Relaxed structures from a DFT study of B2H6 adsorbed on bare MgO(100)

They can include metastable forms and reference structures, such as a clean host or a free molecule. Learned potentials proposed many of the starting structures, and made any amorphous part.

A slab (B2H6Mg48O48), relaxed in r2SCAN+rVV10 with the first 32 atoms held:
104
Lattice="11.8655 0 0 0 11.8655 0 0 0 25" pbc="T T F"
O 1.464 1.476 5
O 4.431 1.476 5
O 7.397 1.476 5
O 10.364 1.476 5
Mg 2.948 2.96 5.04
Mg 5.915 2.96 5.04
Mg 8.881 2.96 5.04
Mg 11.847 2.96 5.04
O 1.464 4.442 5
O 4.431 4.442 5
O 7.397 4.442 5
O 10.364 4.442 5
Mg 2.948 5.926 5.04
Mg 5.915 5.926 5.04
Mg 8.881 5.926 5.04
Mg 11.847 5.926 5.04
O 1.464 7.408 5
O 4.431 7.408 5
O 7.397 7.408 5
O 10.364 7.408 5
Mg 2.948 8.892 5.04
Mg 5.915 8.892 5.04
Mg 8.881 8.892 5.04
Mg 11.847 8.892 5.04
O 1.464 10.375 5
O 4.431 10.375 5
O 7.397 10.375 5
O 10.364 10.375 5
Mg 2.948 11.859 5.04
Mg 5.915 11.859 5.04
Mg 8.881 11.859 5.04
Mg 11.847 11.859 5.04
Mg 1.464 1.476 7.122
Mg 4.431 1.476 7.119
Mg 7.396 1.476 7.119
Mg 10.366 1.476 7.123
O 2.949 2.96 7.119
O 5.915 2.959 7.12
O 8.88 2.959 7.12
O 11.845 2.959 7.124
Mg 1.465 4.443 7.121
Mg 4.431 4.443 7.12
Mg 7.397 4.444 7.119
Mg 10.365 4.442 7.122
O 2.948 5.926 7.12
O 5.914 5.926 7.12
O 8.881 5.925 7.121
O 11.847 5.926 7.121
Mg 1.465 7.409 7.121
Mg 4.431 7.409 7.12
Mg 7.398 7.409 7.121
Mg 10.364 7.409 7.121
O 2.948 8.891 7.119
O 5.914 8.892 7.12
O 8.881 8.892 7.121
O 11.847 8.892 7.121
Mg 1.465 10.375 7.12
Mg 4.431 10.375 7.12
Mg 7.397 10.374 7.119
Mg 10.365 10.375 7.121
O 2.949 11.858 7.119
O 5.915 11.858 7.12
O 8.88 11.859 7.12
O 11.846 11.859 7.124
O 1.468 1.476 9.233
O 4.432 1.476 9.241
O 7.397 1.476 9.241
Mg 2.948 2.959 9.199
Mg 5.913 2.959 9.2
Mg 8.873 2.965 9.193
Mg 11.857 2.967 9.213
O 1.468 4.446 9.238
O 4.432 4.442 9.241
O 7.396 4.443 9.239
O 10.362 4.441 9.242
Mg 2.948 5.926 9.2
Mg 5.914 5.926 9.201
Mg 8.881 5.926 9.202
Mg 11.848 5.926 9.203
O 1.465 7.409 9.241
O 4.431 7.409 9.241
O 7.397 7.409 9.241
O 10.364 7.409 9.241
Mg 2.948 8.892 9.2
Mg 5.914 8.892 9.2
Mg 8.881 8.891 9.202
Mg 11.848 8.891 9.203
O 1.468 10.372 9.237
O 4.432 10.375 9.24
O 7.396 10.374 9.239
O 10.362 10.376 9.241
Mg 2.949 11.859 9.199
Mg 5.913 11.858 9.2
Mg 8.873 11.852 9.193
Mg 11.857 11.851 9.212
O 10.356 1.476 9.253
H 10.672 1.47 11.471
H 0.208 0.021 11.723
H 0.206 2.921 11.731
B 11.205 0.602 12.303
B 11.204 2.335 12.308
H 10.348 0.009 12.874
H 10.347 2.924 12.883
H 11.759 1.466 13.13

A slab (B2H6Mg48O48), relaxed in r2SCAN+rVV10 with the first 32 atoms held:
104
Lattice="11.8655 0 0 0 11.8655 0 0 0 25" pbc="T T F"
O 1.464 1.476 5
O 4.431 1.476 5
O 7.397 1.476 5
O 10.364 1.476 5
Mg 2.948 2.96 5.04
Mg 5.915 2.96 5.04
Mg 8.881 2.96 5.04
Mg 11.847 2.96 5.04
O 1.464 4.442 5
O 4.431 4.442 5
O 7.397 4.442 5
O 10.364 4.442 5
Mg 2.948 5.926 5.04
Mg 5.915 5.926 5.04
Mg 8.881 5.926 5.04
Mg 11.847 5.926 5.04
O 1.464 7.408 5
O 4.431 7.408 5
O 7.397 7.408 5
O 10.364 7.408 5
Mg 2.948 8.892 5.04
Mg 5.915 8.892 5.04
Mg 8.881 8.892 5.04
Mg 11.847 8.892 5.04
O 1.464 10.375 5
O 4.431 10.375 5
O 7.397 10.375 5
O 10.364 10.375 5
Mg 2.948 11.859 5.04
Mg 5.915 11.859 5.04
Mg 8.881 11.859 5.04
Mg 11.847 11.859 5.04
Mg 1.464 1.476 7.123
Mg 4.43 1.476 7.12
Mg 7.396 1.476 7.119
Mg 10.365 1.476 7.122
O 2.949 2.96 7.12
O 5.914 2.959 7.121
O 8.88 2.959 7.12
O 11.845 2.959 7.124
Mg 1.465 4.443 7.121
Mg 4.43 4.443 7.12
Mg 7.396 4.444 7.119
Mg 10.365 4.442 7.122
O 2.948 5.926 7.12
O 5.914 5.926 7.12
O 8.88 5.925 7.121
O 11.846 5.926 7.121
Mg 1.464 7.409 7.121
Mg 4.431 7.409 7.12
Mg 7.398 7.409 7.121
Mg 10.364 7.409 7.121
O 2.948 8.891 7.12
O 5.914 8.892 7.12
O 8.88 8.892 7.121
O 11.846 8.892 7.121
Mg 1.465 10.375 7.121
Mg 4.431 10.375 7.12
Mg 7.396 10.374 7.119
Mg 10.365 10.375 7.121
O 2.948 11.858 7.12
O 5.914 11.858 7.12
O 8.88 11.859 7.12
O 11.845 11.859 7.124
O 1.466 1.476 9.235
O 4.431 1.476 9.242
O 7.397 1.476 9.241
O 10.355 1.476 9.25
Mg 2.948 2.959 9.201
Mg 5.912 2.959 9.201
Mg 8.872 2.966 9.193
Mg 11.857 2.967 9.212
O 1.467 4.445 9.238
O 4.431 4.442 9.242
O 7.396 4.443 9.239
O 10.362 4.441 9.242
Mg 2.948 5.926 9.201
Mg 5.913 5.926 9.201
Mg 8.881 5.926 9.202
Mg 11.847 5.926 9.203
O 1.465 7.409 9.241
O 4.431 7.409 9.241
O 7.397 7.409 9.241
O 10.364 7.409 9.242
Mg 2.948 8.892 9.2
Mg 5.913 8.892 9.201
Mg 8.881 8.891 9.202
Mg 11.847 8.891 9.203
O 1.467 10.372 9.238
O 4.431 10.375 9.241
O 7.396 10.374 9.239
O 10.361 10.377 9.241
Mg 2.948 11.858 9.2
Mg 5.912 11.858 9.201
Mg 8.872 11.851 9.192
Mg 11.857 11.85 9.212
H 10.593 1.469 11.418
H 0.117 0.026 11.764
H 0.107 2.914 11.787
B 11.068 0.597 12.281
B 11.063 2.329 12.296
H 10.162 2.918 12.801
H 10.171 11.86 12.776
H 11.548 1.457 13.158

A slab (B2H6Mg48O48), relaxed in r2SCAN+rVV10 with the first 32 atoms held:
104
Lattice="11.8655 0 0 0 11.8655 0 0 0 25" pbc="T T F"
O 1.464 1.476 5
O 4.431 1.476 5
O 7.397 1.476 5
O 10.364 1.476 5
Mg 2.948 2.96 5.04
Mg 5.915 2.96 5.04
Mg 8.881 2.96 5.04
Mg 11.847 2.96 5.04
O 1.464 4.442 5
O 4.431 4.442 5
O 7.397 4.442 5
O 10.364 4.442 5
Mg 2.948 5.926 5.04
Mg 5.915 5.926 5.04
Mg 8.881 5.926 5.04
Mg 11.847 5.926 5.04
O 1.464 7.408 5
O 4.431 7.408 5
O 7.397 7.408 5
O 10.364 7.408 5
Mg 2.948 8.892 5.04
Mg 5.915 8.892 5.04
Mg 8.881 8.892 5.04
Mg 11.847 8.892 5.04
O 1.464 10.375 5
O 4.431 10.375 5
O 7.397 10.375 5
O 10.364 10.375 5
Mg 2.948 11.859 5.04
Mg 5.915 11.859 5.04
Mg 8.881 11.859 5.04
Mg 11.847 11.859 5.04
Mg 1.465 1.477 7.121
Mg 4.429 1.476 7.121
Mg 7.399 1.474 7.118
Mg 10.364 1.476 7.121
O 2.95 2.959 7.124
O 5.914 2.96 7.12
O 8.879 2.96 7.121
O 11.845 2.958 7.119
Mg 1.465 4.443 7.123
Mg 4.428 4.443 7.119
Mg 7.398 4.442 7.119
Mg 10.364 4.442 7.12
O 2.95 5.925 7.124
O 5.914 5.925 7.12
O 8.879 5.925 7.121
O 11.845 5.927 7.119
Mg 1.465 7.408 7.121
Mg 4.429 7.409 7.121
Mg 7.399 7.411 7.118
Mg 10.364 7.409 7.121
O 2.948 8.892 7.12
O 5.915 8.892 7.12
O 8.881 8.892 7.12
O 11.847 8.892 7.12
Mg 1.465 10.375 7.121
Mg 4.431 10.375 7.12
Mg 7.398 10.375 7.12
Mg 10.365 10.375 7.12
O 2.948 11.858 7.121
O 5.915 11.858 7.12
O 8.881 11.858 7.12
O 11.847 11.858 7.12
O 1.464 1.474 9.241
O 4.433 1.476 9.24
O 7.399 1.475 9.238
O 10.364 1.476 9.24
Mg 5.922 2.947 9.189
Mg 2.941 2.955 9.215
Mg 8.882 2.959 9.203
Mg 11.847 2.96 9.2
O 1.46 4.443 9.228
O 4.438 4.442 9.25
O 7.393 4.443 9.246
O 10.361 4.443 9.241
Mg 2.941 5.93 9.215
Mg 5.922 5.938 9.188
Mg 8.882 5.926 9.203
Mg 11.847 5.925 9.2
O 1.464 7.41 9.241
O 4.433 7.408 9.24
O 7.399 7.41 9.238
O 10.364 7.409 9.24
Mg 2.948 8.892 9.202
Mg 5.914 8.894 9.201
Mg 8.882 8.893 9.201
Mg 11.847 8.892 9.201
O 1.465 10.375 9.241
O 4.431 10.375 9.24
O 7.398 10.375 9.24
O 10.364 10.375 9.24
Mg 2.948 11.858 9.202
Mg 5.914 11.857 9.201
Mg 8.882 11.858 9.201
Mg 11.847 11.858 9.201
H 4.92 4.454 11.529
H 3.146 3.419 11.733
H 3.155 5.501 11.724
B 3.684 4.458 11.966
B 5.211 4.458 12.808
H 5.723 3.418 13.077
H 5.728 5.499 13.067
H 3.992 4.465 13.268

A slab (B2H6Mg48O48), relaxed in r2SCAN+rVV10 with the first 32 atoms held:
104
Lattice="11.8655 0 0 0 11.8655 0 0 0 25" pbc="T T F"
O 1.464 1.476 5
O 4.431 1.476 5
O 7.397 1.476 5
O 10.364 1.476 5
Mg 2.948 2.96 5.04
Mg 5.915 2.96 5.04
Mg 8.881 2.96 5.04
Mg 11.847 2.96 5.04
O 1.464 4.442 5
O 4.431 4.442 5
O 7.397 4.442 5
O 10.364 4.442 5
Mg 2.948 5.926 5.04
Mg 5.915 5.926 5.04
Mg 8.881 5.926 5.04
Mg 11.847 5.926 5.04
O 1.464 7.408 5
O 4.431 7.408 5
O 7.397 7.408 5
O 10.364 7.408 5
Mg 2.948 8.892 5.04
Mg 5.915 8.892 5.04
Mg 8.881 8.892 5.04
Mg 11.847 8.892 5.04
O 1.464 10.375 5
O 4.431 10.375 5
O 7.397 10.375 5
O 10.364 10.375 5
Mg 2.948 11.859 5.04
Mg 5.915 11.859 5.04
Mg 8.881 11.859 5.04
Mg 11.847 11.859 5.04
Mg 1.464 1.476 7.122
Mg 4.431 1.476 7.121
Mg 7.397 1.476 7.121
Mg 10.364 1.476 7.122
O 2.949 2.961 7.119
O 5.915 2.959 7.121
O 8.88 2.959 7.12
O 11.846 2.961 7.119
Mg 1.464 4.442 7.12
Mg 4.431 4.442 7.12
Mg 7.397 4.442 7.12
Mg 10.364 4.442 7.121
O 2.947 5.927 7.121
O 5.915 5.925 7.12
O 8.88 5.925 7.12
O 11.847 5.927 7.121
Mg 1.464 7.408 7.119
Mg 4.433 7.407 7.118
Mg 7.397 7.409 7.121
Mg 10.362 7.407 7.118
O 2.947 8.892 7.12
O 5.914 8.892 7.12
O 8.881 8.892 7.12
O 11.848 8.892 7.12
Mg 1.464 10.379 7.12
Mg 4.431 10.377 7.121
Mg 7.397 10.375 7.12
Mg 10.364 10.377 7.121
O 2.948 11.857 7.123
O 5.914 11.858 7.121
O 8.88 11.858 7.121
O 11.847 11.857 7.124
Mg 2.952 0 9.214
Mg 11.843 0 9.216
O 1.465 1.48 9.228
O 4.433 1.477 9.241
O 7.397 1.476 9.241
O 10.362 1.477 9.241
Mg 2.947 2.959 9.2
Mg 5.914 2.959 9.202
Mg 8.881 2.959 9.202
Mg 11.848 2.959 9.2
O 1.465 4.445 9.241
O 4.431 4.443 9.241
O 7.397 4.442 9.241
O 10.364 4.443 9.241
Mg 2.948 5.924 9.203
Mg 5.915 5.925 9.201
Mg 8.88 5.925 9.201
Mg 11.846 5.924 9.203
O 1.464 7.414 9.246
O 4.432 7.407 9.238
O 7.397 7.408 9.24
O 10.362 7.407 9.238
Mg 2.959 8.885 9.189
Mg 5.916 8.892 9.201
Mg 8.879 8.892 9.202
Mg 11.835 8.884 9.188
O 1.465 10.368 9.249
O 4.431 10.373 9.24
O 7.397 10.375 9.241
O 10.364 10.373 9.239
Mg 5.915 11.858 9.202
Mg 8.88 11.858 9.202
H 1.418 9.884 11.534
H 0.372 11.656 11.695
H 2.452 11.65 11.761
B 1.403 11.121 11.967
B 1.365 9.595 12.813
H 0.312 9.089 13.04
H 2.391 9.076 13.118
H 1.358 10.817 13.269

A slab (B2H6Mg48O48), relaxed in r2SCAN+rVV10 with the first 32 atoms held:
104
Lattice="11.8655 0 0 0 11.8655 0 0 0 25" pbc="T T F"
O 1.464 1.476 5
O 4.431 1.476 5
O 7.397 1.476 5
O 10.364 1.476 5
Mg 2.948 2.96 5.04
Mg 5.915 2.96 5.04
Mg 8.881 2.96 5.04
Mg 11.847 2.96 5.04
O 1.464 4.442 5
O 4.431 4.442 5
O 7.397 4.442 5
O 10.364 4.442 5
Mg 2.948 5.926 5.04
Mg 5.915 5.926 5.04
Mg 8.881 5.926 5.04
Mg 11.847 5.926 5.04
O 1.464 7.408 5
O 4.431 7.408 5
O 7.397 7.408 5
O 10.364 7.408 5
Mg 2.948 8.892 5.04
Mg 5.915 8.892 5.04
Mg 8.881 8.892 5.04
Mg 11.847 8.892 5.04
O 1.464 10.375 5
O 4.431 10.375 5
O 7.397 10.375 5
O 10.364 10.375 5
Mg 2.948 11.859 5.04
Mg 5.915 11.859 5.04
Mg 8.881 11.859 5.04
Mg 11.847 11.859 5.04
Mg 1.465 1.475 7.075
Mg 4.427 1.47 7.138
Mg 7.397 1.474 7.117
Mg 10.368 1.47 7.139
O 2.934 2.942 7.148
O 11.861 2.942 7.148
O 5.912 2.959 7.119
O 8.883 2.96 7.119
Mg 1.465 4.444 7.128
Mg 4.439 4.449 7.115
Mg 7.397 4.444 7.119
Mg 10.356 4.449 7.115
O 2.953 5.924 7.11
O 5.918 5.927 7.114
O 8.877 5.927 7.114
O 11.842 5.924 7.111
Mg 1.465 7.41 7.111
Mg 4.434 7.41 7.115
Mg 7.397 7.41 7.117
Mg 10.361 7.41 7.115
O 2.955 8.888 7.107
O 5.917 8.891 7.116
O 8.878 8.891 7.116
O 11.84 8.888 7.107
Mg 1.465 10.375 7.126
Mg 4.431 10.373 7.123
Mg 7.397 10.373 7.12
Mg 10.364 10.373 7.123
O 5.912 11.857 7.118
O 8.883 11.857 7.118
O -0.001 0.015 7.154
O 2.93 0.015 7.154
O 4.43 1.474 9.235
O 7.397 1.476 9.234
O 10.365 1.474 9.235
Mg 3.033 3.034 9.237
Mg 5.929 2.958 9.202
Mg 8.866 2.958 9.202
Mg 11.762 3.034 9.237
O 7.397 4.442 9.235
O 1.465 4.452 9.194
O 4.453 4.463 9.228
O 10.342 4.463 9.228
Mg 2.946 5.939 9.192
Mg 5.918 5.932 9.199
Mg 8.877 5.932 9.199
Mg 11.849 5.939 9.192
O 1.465 7.403 9.224
O 4.431 7.408 9.229
O 7.397 7.409 9.236
O 10.364 7.408 9.229
Mg 2.944 8.879 9.19
Mg 5.916 8.889 9.201
Mg 8.879 8.889 9.201
Mg 11.851 8.88 9.19
O 1.465 10.344 9.164
O 4.446 10.357 9.231
O 7.397 10.376 9.235
O 10.348 10.357 9.231
Mg 5.921 11.856 9.203
Mg 8.874 11.856 9.203
Mg 2.991 11.781 9.292
Mg 11.804 11.781 9.293
O 1.465 1.466 9.51
B 1.465 1.998 10.87
H 0.459 2.638 11.169
H 2.47 2.642 11.167
H 0.429 11.525 11.389
H 2.499 11.517 11.388
B 1.465 0.011 11.913
H 1.471 1.285 11.987
H 1.464 11.685 13.099
